Relaxed structures from a DFT study of Si2H6 adsorbed on Si-terminated TaSi2(10-12) precovered with 6.5 I per nm²

They can include metastable forms and reference structures, such as a clean host or a free molecule. Learned potentials proposed many of the starting structures, and made any amorphous part.

A slab (H6I10Si62Ta27), relaxed in rev-vdW-DF2 with the first 45 atoms held:
105
Lattice="14.3049 0 0 -4.6427 10.6756 0 0 0 27.5" pbc="T T F"
Si 10.787 1.638 6
Si 6.519 2.264 6.038
Si -0.298 5.197 6
Si 9.74 5.822 6.038
Si 2.923 8.755 6
Si -1.344 9.381 6.038
Si 13.721 0.529 6.488
Si 2.636 4.087 6.488
Si 5.857 7.646 6.488
Ta 8.317 0.564 6.88
Si 4.068 1.101 6.86
Ta 11.538 4.123 6.88
Si 7.289 4.66 6.86
Ta 0.454 7.681 6.88
Si 10.509 8.218 6.86
Ta 0.257 3.004 7.31
Ta 3.478 6.563 7.31
Ta 6.698 10.121 7.31
Ta 1.67 0.107 7.74
Ta 4.891 3.665 7.74
Ta 8.112 7.224 7.74
Si 9.069 3.049 7.759
Si -2.015 6.607 7.759
Si 1.205 10.166 7.759
Si 12.182 1.921 8.132
Si 1.098 5.48 8.132
Si 4.319 9.038 8.132
Si 6.761 2.045 8.581
Si 2.493 2.671 8.62
Si 9.981 5.604 8.581
Si 5.714 6.229 8.62
Si -1.103 9.162 8.581
Si 8.935 9.788 8.62
Si 9.695 0.936 9.069
Si -1.389 4.494 9.069
Si 1.831 8.053 9.069
Si 0.042 1.508 9.442
Si 3.263 5.067 9.442
Si 6.483 8.625 9.442
Ta 4.291 0.971 9.461
Ta 7.512 4.53 9.461
Ta 10.733 8.088 9.461
Ta 10.536 3.411 9.891
Ta -0.548 6.97 9.891
Ta 2.672 10.528 9.891
Ta 11.955 0.528 10.276
Si 5.057 3.468 10.298
Ta 0.858 4.087 10.275
Si 8.264 6.999 10.322
Ta 4.096 7.644 10.297
Si -2.811 10.556 10.317
Si 8.196 2.318 10.684
Si 11.396 5.876 10.692
Si 0.319 9.422 10.684
Si 12.764 3.093 11.142
Si 1.707 6.613 11.144
Si 4.919 10.199 11.138
Si 2.571 2.399 11.17
Si 9.087 9.547 11.224
Si 5.891 6.039 11.295
Si 5.742 1.283 11.681
Si 8.899 4.903 11.72
Si -2.196 8.437 11.759
Ta 0.22 1.412 11.98
Ta 6.704 8.534 11.997
Ta 3.486 4.957 12.086
Si 10.395 1.886 12.207
Si -0.661 5.427 12.191
Si 2.542 9.003 12.164
Ta 3.316 0.197 12.438
Ta 6.528 3.781 12.371
Ta 9.736 7.35 12.406
Ta 7.956 0.838 12.811
Ta 11.151 4.391 12.815
Ta 0.089 7.942 12.811
Si 12.22 0.399 12.895
Si 4.148 2.586 12.92
Si 1.126 3.92 12.928
Si 4.375 7.603 12.946
Si -3.7 9.915 13.092
Si 7.405 6.3 13.291
Si 8.778 3.178 13.528
Si -2.251 6.675 13.508
Si 0.974 10.249 13.521
Si -1.128 2.963 13.733
Si 5.364 10.159 13.747
Si 2.188 6.688 13.767
I 4.885 4.191 14.732
I 9.612 8.691 15.066
I 2.831 0.856 15.227
I 6.862 0.515 15.53
I 10.098 4.031 15.53
I -0.952 7.549 15.525
I 7.034 6.484 15.881
I -0.627 2.621 16.201
I 5.909 10.219 16.234
I 2.663 6.641 16.299
H 2.611 3.327 17.599
H 6.299 3.158 17.651
H 3.329 1.347 18.811
Si 3.333 2.841 18.811
Si 5.537 3.643 18.845
H 5.551 5.138 18.83
H 2.61 3.322 20.027
H 6.245 3.169 20.071

A slab (H6I10Si62Ta27), relaxed in rev-vdW-DF2 with the first 45 atoms held:
105
Lattice="14.3049 0 0 -4.6427 10.6756 0 0 0 27.5" pbc="T T F"
Si 10.787 1.638 6
Si 6.519 2.264 6.038
Si -0.298 5.197 6
Si 9.74 5.822 6.038
Si 2.923 8.755 6
Si -1.344 9.381 6.038
Si 13.721 0.529 6.488
Si 2.636 4.087 6.488
Si 5.857 7.646 6.488
Ta 8.317 0.564 6.88
Si 4.068 1.101 6.86
Ta 11.538 4.123 6.88
Si 7.289 4.66 6.86
Ta 0.454 7.681 6.88
Si 10.509 8.218 6.86
Ta 0.257 3.004 7.31
Ta 3.478 6.563 7.31
Ta 6.698 10.121 7.31
Ta 1.67 0.107 7.74
Ta 4.891 3.665 7.74
Ta 8.112 7.224 7.74
Si 9.069 3.049 7.759
Si -2.015 6.607 7.759
Si 1.205 10.166 7.759
Si 12.182 1.921 8.132
Si 1.098 5.48 8.132
Si 4.319 9.038 8.132
Si 6.761 2.045 8.581
Si 2.493 2.671 8.62
Si 9.981 5.604 8.581
Si 5.714 6.229 8.62
Si -1.103 9.162 8.581
Si 8.935 9.788 8.62
Si 9.695 0.936 9.069
Si -1.389 4.494 9.069
Si 1.831 8.053 9.069
Si 0.042 1.508 9.442
Si 3.263 5.067 9.442
Si 6.483 8.625 9.442
Ta 4.291 0.971 9.461
Ta 7.512 4.53 9.461
Ta 10.733 8.088 9.461
Ta 10.536 3.411 9.891
Ta -0.548 6.97 9.891
Ta 2.672 10.528 9.891
Ta 11.949 0.53 10.279
Si 5.055 3.462 10.331
Ta 0.854 4.098 10.329
Si 8.258 6.981 10.321
Si -2.786 10.598 10.325
Ta 4.095 7.628 10.353
Si 8.194 2.325 10.717
Si 11.346 5.864 10.68
Si 0.262 9.427 10.696
Si 2.681 2.429 11.137
Si 4.949 10.231 11.12
Si 12.793 3.121 11.171
Si 1.72 6.651 11.189
Si 9.137 9.579 11.183
Si 5.848 5.983 11.348
Si 5.714 1.353 11.709
Si -2.203 8.495 11.688
Si 8.869 4.908 11.824
Ta 6.771 8.551 11.948
Ta 0.285 1.481 12.004
Ta 3.445 4.868 12
Si 2.412 8.968 12.03
Si -0.856 5.443 12.052
Si 10.402 1.944 12.172
Ta 9.756 7.38 12.37
Ta 3.334 0.215 12.505
Ta 6.56 3.72 12.459
Ta 8.028 0.775 12.818
Si 12.25 0.382 12.856
Ta 11.151 4.459 12.863
Ta -0.003 7.984 12.912
Si 4.467 8.31 12.991
Si -3.708 9.958 13.083
Si 4.067 2.662 13.198
Si 1.144 5.554 13.258
Si 7.413 6.319 13.282
Si -2.238 6.806 13.55
Si 1.06 10.268 13.473
Si 1.571 3.247 13.636
Si 12.872 2.653 13.723
Si 8.908 3.117 13.767
Si 5.554 10.281 13.885
H 3.098 0.265 14.406
I 3.865 6.326 14.541
Si -1.088 9.397 14.901
I 9.433 8.786 14.979
I 5.615 3.293 15.163
I 7.098 0.089 15.487
Si 0.556 7.217 15.501
H -2.309 8.958 15.628
I 11.565 5.42 15.653
H 0.765 5.761 15.834
I 7.461 6.212 15.85
H -0.243 9.984 15.988
I 12.964 1.817 16.113
H 1.725 7.934 16.096
I 2.058 3.126 16.174
I 9.168 2.85 16.335
I 5.805 9.619 16.314
H -0.613 7.541 16.411

A slab (H6I10Si62Ta27), relaxed in rev-vdW-DF2 with the first 45 atoms held:
105
Lattice="14.3049 0 0 -4.6427 10.6756 0 0 0 27.5" pbc="T T F"
Si 10.787 1.638 6
Si 6.519 2.264 6.038
Si -0.298 5.197 6
Si 9.74 5.822 6.038
Si 2.923 8.755 6
Si -1.344 9.381 6.038
Si 13.721 0.529 6.488
Si 2.636 4.087 6.488
Si 5.857 7.646 6.488
Ta 8.317 0.564 6.88
Si 4.068 1.101 6.86
Ta 11.538 4.123 6.88
Si 7.289 4.66 6.86
Ta 0.454 7.681 6.88
Si 10.509 8.218 6.86
Ta 0.257 3.004 7.31
Ta 3.478 6.563 7.31
Ta 6.698 10.121 7.31
Ta 1.67 0.107 7.74
Ta 4.891 3.665 7.74
Ta 8.112 7.224 7.74
Si 9.069 3.049 7.759
Si -2.015 6.607 7.759
Si 1.205 10.166 7.759
Si 12.182 1.921 8.132
Si 1.098 5.48 8.132
Si 4.319 9.038 8.132
Si 6.761 2.045 8.581
Si 2.493 2.671 8.62
Si 9.981 5.604 8.581
Si 5.714 6.229 8.62
Si -1.103 9.162 8.581
Si 8.935 9.788 8.62
Si 9.695 0.936 9.069
Si -1.389 4.494 9.069
Si 1.831 8.053 9.069
Si 0.042 1.508 9.442
Si 3.263 5.067 9.442
Si 6.483 8.625 9.442
Ta 4.291 0.971 9.461
Ta 7.512 4.53 9.461
Ta 10.733 8.088 9.461
Ta 10.536 3.411 9.891
Ta -0.548 6.97 9.891
Ta 2.672 10.528 9.891
Ta 11.955 0.528 10.276
Si 5.058 3.467 10.299
Ta 0.858 4.087 10.276
Si 8.263 6.998 10.323
Ta 4.096 7.644 10.295
Si -2.811 10.556 10.318
Si 8.195 2.318 10.684
Si 11.396 5.877 10.692
Si 0.319 9.423 10.684
Si 12.765 3.093 11.141
Si 1.707 6.612 11.142
Si 4.92 10.199 11.138
Si 2.572 2.4 11.171
Si 9.087 9.546 11.224
Si 5.891 6.038 11.293
Si 5.741 1.284 11.682
Si 8.899 4.902 11.72
Si -2.198 8.437 11.76
Ta 0.219 1.411 11.979
Ta 6.704 8.533 11.997
Ta 3.486 4.957 12.086
Si 10.395 1.886 12.206
Si -0.661 5.428 12.189
Si 2.544 9.001 12.167
Ta 3.315 0.197 12.44
Ta 6.526 3.781 12.373
Ta 9.735 7.348 12.407
Ta 7.956 0.838 12.812
Ta 11.151 4.39 12.814
Ta 0.088 7.942 12.811
Si 12.22 0.398 12.894
Si 4.147 2.586 12.924
Si 1.126 3.921 12.929
Si 4.379 7.599 12.94
Si -3.702 9.915 13.094
Si 7.403 6.298 13.295
Si 8.78 3.178 13.527
Si -2.25 6.674 13.509
Si 0.974 10.25 13.522
Si -1.127 2.962 13.73
Si 5.364 10.159 13.747
Si 2.192 6.697 13.759
I 4.884 4.183 14.741
I 9.614 8.685 15.068
I 2.825 0.843 15.23
I 6.861 0.524 15.531
I 10.104 4.029 15.529
I -0.942 7.533 15.528
I 7.037 6.474 15.892
I -0.635 2.603 16.199
I 5.909 10.212 16.232
I 2.696 6.713 16.281
H 3.03 3.156 17.459
H 0.391 5.419 18.677
Si 3.064 3.644 18.87
H 4.068 4.747 18.968
H 0 3.208 19.601
Si 0.945 4.364 19.575
H 3.52 2.518 19.743
H 1.047 4.916 20.96

A slab (H6I10Si62Ta27), relaxed in rev-vdW-DF2 with the first 45 atoms held:
105
Lattice="14.3049 0 0 -4.6427 10.6756 0 0 0 27.5" pbc="T T F"
Si 10.787 1.638 6
Si 6.519 2.264 6.038
Si -0.298 5.197 6
Si 9.74 5.822 6.038
Si 2.923 8.755 6
Si -1.344 9.381 6.038
Si 13.721 0.529 6.488
Si 2.636 4.087 6.488
Si 5.857 7.646 6.488
Ta 8.317 0.564 6.88
Si 4.068 1.101 6.86
Ta 11.538 4.123 6.88
Si 7.289 4.66 6.86
Ta 0.454 7.681 6.88
Si 10.509 8.218 6.86
Ta 0.257 3.004 7.31
Ta 3.478 6.563 7.31
Ta 6.698 10.121 7.31
Ta 1.67 0.107 7.74
Ta 4.891 3.665 7.74
Ta 8.112 7.224 7.74
Si 9.069 3.049 7.759
Si -2.015 6.607 7.759
Si 1.205 10.166 7.759
Si 12.182 1.921 8.132
Si 1.098 5.48 8.132
Si 4.319 9.038 8.132
Si 6.761 2.045 8.581
Si 2.493 2.671 8.62
Si 9.981 5.604 8.581
Si 5.714 6.229 8.62
Si -1.103 9.162 8.581
Si 8.935 9.788 8.62
Si 9.695 0.936 9.069
Si -1.389 4.494 9.069
Si 1.831 8.053 9.069
Si 0.042 1.508 9.442
Si 3.263 5.067 9.442
Si 6.483 8.625 9.442
Ta 4.291 0.971 9.461
Ta 7.512 4.53 9.461
Ta 10.733 8.088 9.461
Ta 10.536 3.411 9.891
Ta -0.548 6.97 9.891
Ta 2.672 10.528 9.891
Ta 11.956 0.533 10.314
Si 5.053 3.433 10.307
Ta 0.875 4.081 10.333
Si 8.27 7.033 10.315
Ta 4.091 7.658 10.299
Si -2.828 10.589 10.348
Si 8.179 2.305 10.704
Si 11.357 5.87 10.671
Si 0.326 9.446 10.701
Si 1.72 6.702 11.132
Si 12.787 3.085 11.216
Si 5.931 6.018 11.194
Si 4.922 10.224 11.17
Si 2.63 2.416 11.257
Si 9.141 9.566 11.291
Si 8.905 4.907 11.58
Si -2.154 8.498 11.686
Si 5.715 1.321 11.777
Ta 0.216 1.379 12.023
Ta 3.55 5.024 11.951
Si -0.785 5.457 12.016
Ta 6.707 8.52 11.992
Si 2.55 9.055 12.124
Si 10.345 1.911 12.228
Ta 3.392 0.193 12.407
Ta 6.557 3.828 12.364
Ta 9.771 7.291 12.472
Ta 0.136 7.958 12.825
Si 12.147 0.19 12.915
Ta 7.987 0.926 12.896
Ta 11.161 4.495 12.88
Si 1.254 4.727 12.938
Si 4.353 7.541 12.914
Si 4.219 2.792 13.038
Si 7.374 6.305 13.189
Si -3.671 9.889 13.304
Si -2.191 6.809 13.433
Si 8.775 3.398 13.626
Si 12.329 2.355 13.815
Si 5.113 9.818 13.777
Si 1.166 10.211 13.755
Si 2.277 6.725 13.917
H 12.515 4.049 14.058
H 9.877 7.326 14.361
I 0.713 2.803 14.564
Si 9.429 5.623 14.572
H 10.986 5.005 14.71
I 5.916 5.123 15.022
I 3.835 1.373 15.163
I -1.05 7.575 15.51
I 8.136 1.88 15.667
I -4.299 9.915 15.792
I 5.751 9.079 16.124
I 11.873 2.17 16.325
I 2.481 5.787 16.29
I 1.768 9.584 16.259
Si 9.311 5.917 16.91
H 8.275 6.955 17.181
H 8.914 4.619 17.529
H 10.629 6.349 17.464

A slab (H6I10Si62Ta27), relaxed in rev-vdW-DF2 with the first 45 atoms held:
105
Lattice="14.3049 0 0 -4.6427 10.6756 0 0 0 27.5" pbc="T T F"
Si 10.787 1.638 6
Si 6.519 2.264 6.038
Si -0.298 5.197 6
Si 9.74 5.822 6.038
Si 2.923 8.755 6
Si -1.344 9.381 6.038
Si 13.721 0.529 6.488
Si 2.636 4.087 6.488
Si 5.857 7.646 6.488
Ta 8.317 0.564 6.88
Si 4.068 1.101 6.86
Ta 11.538 4.123 6.88
Si 7.289 4.66 6.86
Ta 0.454 7.681 6.88
Si 10.509 8.218 6.86
Ta 0.257 3.004 7.31
Ta 3.478 6.563 7.31
Ta 6.698 10.121 7.31
Ta 1.67 0.107 7.74
Ta 4.891 3.665 7.74
Ta 8.112 7.224 7.74
Si 9.069 3.049 7.759
Si -2.015 6.607 7.759
Si 1.205 10.166 7.759
Si 12.182 1.921 8.132
Si 1.098 5.48 8.132
Si 4.319 9.038 8.132
Si 6.761 2.045 8.581
Si 2.493 2.671 8.62
Si 9.981 5.604 8.581
Si 5.714 6.229 8.62
Si -1.103 9.162 8.581
Si 8.935 9.788 8.62
Si 9.695 0.936 9.069
Si -1.389 4.494 9.069
Si 1.831 8.053 9.069
Si 0.042 1.508 9.442
Si 3.263 5.067 9.442
Si 6.483 8.625 9.442
Ta 4.291 0.971 9.461
Ta 7.512 4.53 9.461
Ta 10.733 8.088 9.461
Ta 10.536 3.411 9.891
Ta -0.548 6.97 9.891
Ta 2.672 10.528 9.891
Ta 11.955 0.528 10.276
Si 5.058 3.468 10.299
Ta 0.858 4.087 10.276
Si 8.263 6.998 10.323
Ta 4.096 7.644 10.295
Si -2.811 10.556 10.318
Si 8.195 2.318 10.684
Si 11.396 5.877 10.692
Si 0.32 9.423 10.684
Si 12.765 3.093 11.141
Si 1.707 6.613 11.142
Si 4.92 10.199 11.138
Si 2.572 2.4 11.171
Si 9.087 9.546 11.224
Si 5.891 6.039 11.294
Si 5.741 1.284 11.682
Si 8.899 4.903 11.72
Si -2.198 8.437 11.76
Ta 0.22 1.411 11.979
Ta 6.704 8.533 11.997
Ta 3.486 4.957 12.086
Si 10.395 1.886 12.206
Si -0.661 5.428 12.189
Si 2.544 9.001 12.167
Ta 3.315 0.197 12.44
Ta 6.526 3.781 12.374
Ta 9.735 7.348 12.407
Ta 7.956 0.838 12.812
Ta 11.151 4.39 12.814
Ta 0.088 7.942 12.811
Si 12.221 0.398 12.894
Si 4.147 2.586 12.924
Si 1.126 3.921 12.929
Si 4.379 7.599 12.941
Si -3.702 9.915 13.093
Si 7.403 6.298 13.295
Si 8.779 3.178 13.527
Si -2.249 6.674 13.509
Si 0.974 10.25 13.522
Si -1.127 2.962 13.73
Si 5.364 10.159 13.747
Si 2.192 6.697 13.759
I 4.883 4.184 14.741
I 9.614 8.685 15.068
I 2.825 0.843 15.23
I 6.861 0.524 15.531
I 10.104 4.029 15.529
I -0.942 7.533 15.528
I 7.038 6.474 15.892
I -0.636 2.603 16.199
I 5.909 10.212 16.232
I 2.695 6.711 16.282
H 2.98 3.158 17.462
H 0.37 5.451 18.685
Si 3.018 3.638 18.875
H 4.037 4.726 18.98
H -0.054 3.244 19.605
Si 0.909 4.386 19.58
H 3.455 2.502 19.744
H 1.019 4.935 20.966

A slab (H6I10Si62Ta27), relaxed in rev-vdW-DF2 with the first 45 atoms held:
105
Lattice="14.3049 0 0 -4.6427 10.6756 0 0 0 27.5" pbc="T T F"
Si 10.787 1.638 6
Si 6.519 2.264 6.038
Si -0.298 5.197 6
Si 9.74 5.822 6.038
Si 2.923 8.755 6
Si -1.344 9.381 6.038
Si 13.721 0.529 6.488
Si 2.636 4.087 6.488
Si 5.857 7.646 6.488
Ta 8.317 0.564 6.88
Si 4.068 1.101 6.86
Ta 11.538 4.123 6.88
Si 7.289 4.66 6.86
Ta 0.454 7.681 6.88
Si 10.509 8.218 6.86
Ta 0.257 3.004 7.31
Ta 3.478 6.563 7.31
Ta 6.698 10.121 7.31
Ta 1.67 0.107 7.74
Ta 4.891 3.665 7.74
Ta 8.112 7.224 7.74
Si 9.069 3.049 7.759
Si -2.015 6.607 7.759
Si 1.205 10.166 7.759
Si 12.182 1.921 8.132
Si 1.098 5.48 8.132
Si 4.319 9.038 8.132
Si 6.761 2.045 8.581
Si 2.493 2.671 8.62
Si 9.982 5.604 8.581
Si 5.714 6.229 8.62
Si -1.103 9.162 8.581
Si 8.935 9.788 8.62
Si 9.695 0.936 9.069
Si -1.389 4.494 9.069
Si 1.831 8.053 9.069
Si 0.042 1.508 9.442
Si 3.263 5.067 9.442
Si 6.483 8.625 9.442
Ta 4.291 0.971 9.461
Ta 7.512 4.53 9.461
Ta 10.733 8.088 9.461
Ta 10.536 3.411 9.891
Ta -0.548 6.97 9.891
Ta 2.672 10.528 9.891
Ta 11.954 0.524 10.274
Si 5.061 3.457 10.31
Ta 0.864 4.088 10.278
Si 8.266 7 10.323
Ta 4.093 7.636 10.283
Si -2.8 10.567 10.324
Si 8.186 2.314 10.692
Si 11.394 5.876 10.693
Si 0.316 9.431 10.691
Si 12.77 3.091 11.142
Si 1.698 6.633 11.138
Si 4.915 10.186 11.138
Si 2.61 2.41 11.192
Si 9.093 9.55 11.232
Si 5.874 6.021 11.32
Si 5.696 1.32 11.739
Si 8.891 4.898 11.74
Si -2.197 8.454 11.768
Ta 0.233 1.419 11.979
Ta 3.472 4.949 11.993
Ta 6.706 8.527 11.992
Si 10.403 1.876 12.201
Si -0.666 5.42 12.186
Si 2.547 8.987 12.162
Ta 6.526 3.769 12.416
Ta 9.735 7.347 12.409
Ta 3.317 0.224 12.465
Ta 7.961 0.808 12.816
Ta 11.158 4.388 12.815
Ta 0.088 7.934 12.804
Si 12.234 0.398 12.889
Si 1.137 3.919 12.918
Si 4.365 7.516 12.934
Si 4.135 2.699 13.073
Si -3.695 9.926 13.111
Si 7.376 6.303 13.312
Si 8.797 3.149 13.531
Si -2.245 6.681 13.503
Si 0.98 10.227 13.523
Si -1.132 2.952 13.741
Si 2.11 6.511 13.735
Si 5.393 10.159 13.737
I 5.402 3.605 15.095
I 9.602 8.681 15.064
I 2.823 0.761 15.267
I 6.993 0.233 15.547
I 10.074 4.09 15.524
I -0.95 7.549 15.524
I 6.905 6.591 15.844
I -0.599 2.651 16.203
I 2.565 6.125 16.21
I 5.996 10.352 16.22
H 7.708 2.921 17.599
H 3.978 3.135 18.087
H 4.841 0.899 18.477
Si 7.072 3.133 18.935
Si 4.872 2.314 18.959
H 7.091 4.595 19.24
H 7.89 2.417 19.96
H 4.341 2.354 20.355

A slab (I10Si60Ta27), relaxed in rev-vdW-DF2 with the first 45 atoms held:
97
Lattice="14.3049 0 0 -4.6427 10.6756 0 0 0 27.5" pbc="T T F"
Si 10.787 1.638 6
Si 6.519 2.264 6.038
Si -0.298 5.197 6
Si 9.74 5.822 6.038
Si 2.923 8.755 6
Si -1.344 9.381 6.038
Si 13.721 0.529 6.488
Si 2.636 4.087 6.488
Si 5.857 7.646 6.488
Ta 8.317 0.564 6.88
Si 4.068 1.101 6.86
Ta 11.538 4.123 6.88
Si 7.289 4.66 6.86
Ta 0.454 7.681 6.88
Si 10.509 8.218 6.86
Ta 0.257 3.004 7.31
Ta 3.478 6.563 7.31
Ta 6.698 10.121 7.31
Ta 1.67 0.107 7.74
Ta 4.891 3.665 7.74
Ta 8.112 7.224 7.74
Si 9.069 3.049 7.759
Si -2.015 6.607 7.759
Si 1.205 10.166 7.759
Si 12.182 1.921 8.132
Si 1.098 5.48 8.132
Si 4.319 9.038 8.132
Si 6.761 2.045 8.581
Si 2.493 2.671 8.62
Si 9.981 5.604 8.581
Si 5.714 6.229 8.62
Si -1.103 9.162 8.581
Si 8.935 9.788 8.62
Si 9.695 0.936 9.069
Si -1.389 4.494 9.069
Si 1.831 8.053 9.069
Si 0.042 1.508 9.442
Si 3.263 5.067 9.442
Si 6.483 8.625 9.442
Ta 4.291 0.971 9.461
Ta 7.512 4.53 9.461
Ta 10.733 8.088 9.461
Ta 10.536 3.411 9.891
Ta -0.548 6.97 9.891
Ta 2.672 10.528 9.891
Ta 11.954 0.528 10.276
Si 5.057 3.467 10.298
Ta 0.858 4.087 10.275
Si 8.263 6.998 10.322
Ta 4.095 7.643 10.298
Si -2.811 10.556 10.318
Si 8.195 2.318 10.684
Si 11.396 5.877 10.691
Si 0.319 9.423 10.685
Si 12.765 3.093 11.141
Si 1.707 6.614 11.144
Si 4.919 10.198 11.138
Si 2.572 2.399 11.171
Si 9.086 9.547 11.224
Si 5.891 6.039 11.295
Si 5.741 1.284 11.682
Si 8.9 4.903 11.719
Si -2.197 8.438 11.759
Ta 0.22 1.412 11.98
Ta 6.703 8.533 11.998
Ta 3.487 4.956 12.084
Si 10.395 1.885 12.206
Si -0.662 5.428 12.19
Si 2.542 9.002 12.166
Ta 3.315 0.198 12.441
Ta 6.529 3.78 12.371
Ta 9.734 7.349 12.406
Ta 7.956 0.837 12.811
Ta 11.151 4.391 12.814
Ta 0.088 7.942 12.811
Si 12.221 0.399 12.894
Si 4.147 2.587 12.923
Si 1.126 3.921 12.927
Si 4.372 7.6 12.947
Si -3.702 9.915 13.092
Si 7.404 6.298 13.293
Si 8.78 3.178 13.526
Si -2.252 6.675 13.507
Si 0.973 10.25 13.521
Si -1.126 2.965 13.733
Si 5.365 10.159 13.746
Si 2.181 6.678 13.767
I 4.896 4.182 14.736
I 9.609 8.689 15.066
I 2.822 0.863 15.232
I 6.868 0.512 15.531
I 10.101 4.032 15.527
I -0.959 7.552 15.523
I 7.033 6.482 15.89
I -0.63 2.629 16.201
I 5.912 10.221 16.232
I 2.629 6.583 16.299
